Relaxed structures from a DFT study of Ta(NMe2)5 adsorbed on amorphous Al2O3 with 7.2 OH per nm²

They can include metastable forms and reference structures, such as a clean host or a free molecule. Learned potentials proposed many of the starting structures, and made any amorphous part.

A slab (Al72C10H58N5O122Ta), relaxed in r2SCAN+rVV10 with the first 104 atoms held:
268
Lattice="14.9465 0 0 -0.4733 14.8365 0 0 0 36" pbc="T T F"
H 10.179 3.767 5
H 2.469 11.185 5
H 1.038 0.044 5.199
H 8.275 7.462 5.199
H 3.041 3.541 5.731
H 10.277 10.959 5.731
O 0.355 0.411 5.761
O 10.582 3.503 5.829
O 7.592 7.829 5.761
O 2.872 10.921 5.829
H 12.92 3.476 6.071
H 5.21 10.895 6.071
O 3.419 3.941 6.52
O 10.655 11.36 6.52
H 5.532 0.909 6.611
H 12.769 8.327 6.611
O 12.959 4.206 6.703
H 6.51 6.627 6.696
O 5.249 11.624 6.703
H 13.746 14.045 6.696
O 0.907 3.279 6.923
O 9.609 5.759 6.856
O 8.144 10.697 6.923
O 1.899 13.177 6.856
O 2.869 1.349 7.008
O 5.553 1.782 7.013
O 10.105 8.767 7.008
O 12.79 9.2 7.013
O 9.796 0.95 7.106
Al 0.861 1.464 7.097
Al 9.611 2.621 7.104
O 7.967 3.343 7.13
Al 11.228 4.802 7.081
O 2.086 8.368 7.106
Al 8.097 8.883 7.097
Al 1.901 10.039 7.104
O 0.257 10.761 7.13
Al 3.518 12.22 7.081
O 6.423 5.827 7.281
O 13.659 13.245 7.281
Al 8.091 5.105 7.485
Al 0.382 12.523 7.485
Al 4.02 2.601 7.626
O 11.853 6.381 7.639
Al 11.257 10.019 7.626
O 4.143 13.8 7.639
O 14.057 1.818 7.656
O 6.348 9.236 7.656
Al 2.06 4.405 7.78
Al 10.14 7.227 7.85
Al 9.296 11.824 7.78
Al 2.43 14.646 7.85
Al 14.329 3.701 7.858
Al 6.62 11.12 7.858
O 3.364 5.818 8.201
O 10.601 13.236 8.201
Al 6.812 2.434 8.336
O 10.482 3.667 8.326
Al 14.049 9.853 8.336
O 2.772 11.086 8.326
Al 10.332 0.011 8.432
O 1.192 0.202 8.424
Al 2.622 7.429 8.432
O 8.428 7.62 8.424
O 5.396 3.583 8.509
O 0.506 5.039 8.528
Al 5.085 5.312 8.5
O 12.633 11.001 8.509
O 7.743 12.458 8.528
Al 12.322 12.73 8.5
O 2.82 3.28 8.972
O 10.057 10.698 8.972
Al 12.64 7.015 9.114
Al 4.93 14.433 9.114
O 6.635 0.832 9.174
Al 13.199 1.683 9.16
O 8.344 5.219 9.245
O 13.872 8.251 9.174
Al 5.489 9.102 9.16
O 0.634 12.637 9.245
O 11.574 0.961 9.329
O 3.864 8.38 9.329
O 13.266 3.426 9.36
O 5.556 10.844 9.36
O 3.74 0.205 9.503
O 10.977 7.623 9.503
O 8.234 2.634 9.619
O 0.524 10.053 9.619
Al 7.493 6.851 9.739
O 1.411 7.275 9.674
Al -0.216 14.27 9.739
O 8.648 14.694 9.674
Al 9.451 3.925 9.782
Al 1.741 11.344 9.782
O 5.783 6.028 9.955
O 13.02 13.446 9.955
O 13.334 5.786 10.122
O 5.624 13.205 10.122
Al 0.323 5.853 10.183
Al 7.559 13.271 10.183
O 14.385 0.993 10.252
O 6.675 8.411 10.252
Al 7.978 1.094 10.604
Al 0.268 8.512 10.604
Al 9.886 10.968 10.639
Al 2.671 3.524 10.653
Al 12.523 4.337 10.706
Al 4.798 11.753 10.698
O 10.712 4.434 10.955
O 2.999 11.873 10.951
Al 2.918 0.389 11.075
Al 11.092 0.917 11.117
Al 10.177 7.826 11.09
Al 3.334 8.335 11.082
O 1.139 4.396 11.16
O 8.621 6.935 11.206
O 8.354 11.793 11.196
O 0.893 14.323 11.212
O 2.741 2.055 11.545
O 4.017 4.335 11.515
O 11.233 11.74 11.493
O 9.573 1.698 11.568
O 0.151 6.918 11.624
O 1.836 9.116 11.574
O 10.041 9.517 11.586
O 7.355 14.339 11.606
Al 5.2 5.762 11.692
O 4.652 9.451 11.674
Al 12.404 13.165 11.69
O 6.639 1.7 11.769
O 12.436 2.004 11.803
O 13.855 9.09 11.767
Al 14.046 1.226 11.928
Al 6.252 8.661 11.897
O 3.725 6.921 12.068
O 10.921 14.295 12.052
O 11.357 7.183 12.199
O 3.663 14.617 12.169
O 6.674 4.775 12.3
O 13.854 12.154 12.324
O 12.716 4.527 12.483
O 6.244 7.072 12.534
O 4.977 11.945 12.517
O 13.451 14.46 12.52
Al 7.834 6.293 12.707
Al 0.081 13.655 12.701
Al 5.401 0.806 12.768
Al 6.668 3.12 12.817
Al 0.759 3.87 12.835
Al 10.874 4.825 12.806
Al 12.659 8.171 12.796
Al 13.875 10.499 12.833
Al 3.102 12.264 12.813
Al 7.917 11.26 12.873
O -0.05 2.302 13.012
O 6.777 9.93 12.966
Al 10.913 10.827 13.021
Al 3.767 3.56 13.114
Al 9.443 2.023 13.315
O 9.136 5.17 13.337
Al 0.331 6.865 13.329
Al 1.762 9.459 13.319
O 1.375 12.525 13.277
Al 7.525 14.289 13.303
O 5.089 2.478 13.513
O 12.289 9.847 13.51
Al 4.841 10.208 13.454
O 3.081 10.577 13.546
O 10.736 3.162 13.57
H 0.971 11.649 13.644
Al 12.366 2.524 13.673
H 8.716 4.27 13.661
O 8.067 2.934 13.812
O 2.169 3.283 13.759
O 0.112 5.178 13.79
O 0.339 10.29 13.818
O 9.302 10.562 13.798
O 7.331 12.618 13.81
O 9.428 0.308 13.853
O 4.18 5.176 13.924
Al 3.52 7.004 13.939
O 13.617 7.171 13.922
O 8.575 7.459 13.927
O 1.788 7.734 13.882
O 11.256 12.51 13.9
Al 10.698 14.399 13.94
O 5.878 14.635 13.91
O 0.791 14.813 13.927
Al 13.184 5.344 14.052
Al 5.417 12.86 14.093
O 4.611 8.518 14.192
Al 1.391 1.709 14.332
O 3.644 13.179 14.336
O 12.157 0.944 14.354
O 11.418 5.689 14.355
Al 8.811 9.049 14.645
Al 9.895 6.488 14.835
H 11.389 12.366 14.847
O 13.158 3.658 14.874
H 4.275 5.134 14.893
O 5.386 11.211 14.948
Al 2.168 14.048 14.864
O 2.989 1.009 15.14
H 4.859 8.438 15.122
H 13.982 3.267 15.266
O 10.322 8.273 15.318
H 6.201 10.838 15.338
H 3.741 1.449 15.535
H 9.422 13.357 15.645
O 0.405 2.293 15.675
O 3.561 6.693 15.704
O 10.231 13.878 15.736
O 7.649 9.617 15.81
H 10.992 8.589 15.924
H 10.826 1.839 16.047
H 12.996 13.386 16.097
H 14.059 14.809 16.077
H 12.394 0.686 16.211
H 9.143 2.313 16.309
O 9.188 5.856 16.271
H 2.907 7.106 16.266
O 1.54 13.342 16.304
H 11.721 10.897 16.353
H 6.996 12.882 16.443
H 0.891 2.527 16.467
H 9.275 4.928 16.483
H 7.413 9.014 16.519
H 9.993 11.312 16.555
H 1.933 12.518 16.591
H 7.607 14.549 16.595
C 13.361 14.232 16.68
C 10.101 2.106 16.814
N 12.698 0.251 17.098
C 10.925 11.119 17.088
C 7.361 13.643 17.151
H 10.429 3.052 17.276
H 14.032 1.841 17.472
H 13.889 13.854 17.552
H 10.783 10.198 17.677
N 9.947 1.055 17.796
H 6.527 13.869 17.831
H 7.755 11.174 17.899
N 11.293 12.227 17.946
N 8.515 13.145 17.876
Ta 10.322 14.038 17.923
C 13.206 1.331 17.965
H 13.322 11.628 17.981
H 7.953 1.605 18.212
H 12.41 2.045 18.166
C 8.157 11.93 18.588
C 8.902 1.428 18.737
C 12.502 11.878 18.668
H 13.55 0.905 18.907
H 9.023 11.505 19.092
H 9.153 2.359 19.265
H 12.34 10.996 19.306
H 7.387 12.136 19.345
H 12.829 12.701 19.302
H 8.742 0.644 19.478
H 11.268 1.519 19.945
N 10.698 14.251 19.891
H 10.588 12.201 20.377
C 11.339 0.666 20.613
C 10.7 13.166 20.861
H 12.315 0.698 21.118
H 10.572 0.77 21.392
H 11.63 13.155 21.446
H 9.873 13.293 21.573
